Crystal record: RbInP (C2/m)

The starting structure is a guess, made by putting other elements into another crystal's structure, and relaxing or resizing it with learned potentials.

We optimised the atoms and lattice with plane-wave r2SCAN in VASP, keeping the symmetry. We then ran the hybrid HSE06 (VASP) on the result. For comparison we relaxed it with PBEsol (VASP) and the machine-learned potential PET-MAD-S 1.6.

Computing times, on virtual CPUs of a shared Intel Xeon server
Method | k-points | One run
r2SCAN (VASP) | 7×7×4 | not given
r2SCAN (GPAW) | 7×7×4 | 3.6 min on 8 CPUs
PBEsol (VASP) | 7×7×4 | not given
SCAN (GPAW) | 7×7×4 | 6.3 min on 4 CPUs
HLE17 (VASP) | 7×7×4 | not given
HSE06 (VASP) | 4×4×2 | not given
MN12-SX (VASP) | 4×4×2 | not given
PET-MAD-S 1.6 | n/a | under 1 s on 1 CPU
One run is the wall time to compute the 6-atom cell from scratch, at fixed geometry with those k-points, plus any analysis of its bands, orbitals and charges, which differs between methods.

The formation energy's elemental references include orthorhombic P.

data_RbInP
_symmetry_space_group_name_H-M 'C2/m'
_symmetry_Int_Tables_number 12
_cell_length_a 11.381
_cell_length_b 4.198
_cell_length_c 8.493
_cell_angle_alpha 90
_cell_angle_beta 120.42
_cell_angle_gamma 90
loop_
_atom_site_label
_atom_site_fract_x
_atom_site_fract_y
_atom_site_fract_z
P1 0.2967 0 0.2246
Rb1 0.0704 0 0.3639
In1 0.647 0 0.0469

At 0 K, PBEsol finds no imaginary vibration at the zone centre.

Band gap (eV): r2SCAN gives 0.91, HSE06 gives 1.12, PBEsol gives 0.61
Formation energy (eV/atom): r2SCAN gives −0.522, PBEsol gives −0.377, PET-MAD-S 1.6 gives −0.529
Volume per atom (Å³): r2SCAN gives 29.16, PBEsol gives 28.15, PET-MAD-S 1.6 gives 29.12
Bulk modulus (GPa): r2SCAN gives 29, PBEsol gives 29, PET-MAD-S 1.6 gives 29
Harmonic-mean hole mass (m_e): r2SCAN gives 0.51, PBEsol gives 0.49
Shear modulus (GPa): r2SCAN gives 20, PBEsol gives 19, PET-MAD-S 1.6 gives 19

In r2SCAN the gap is indirect; the valence edge is mainly P p.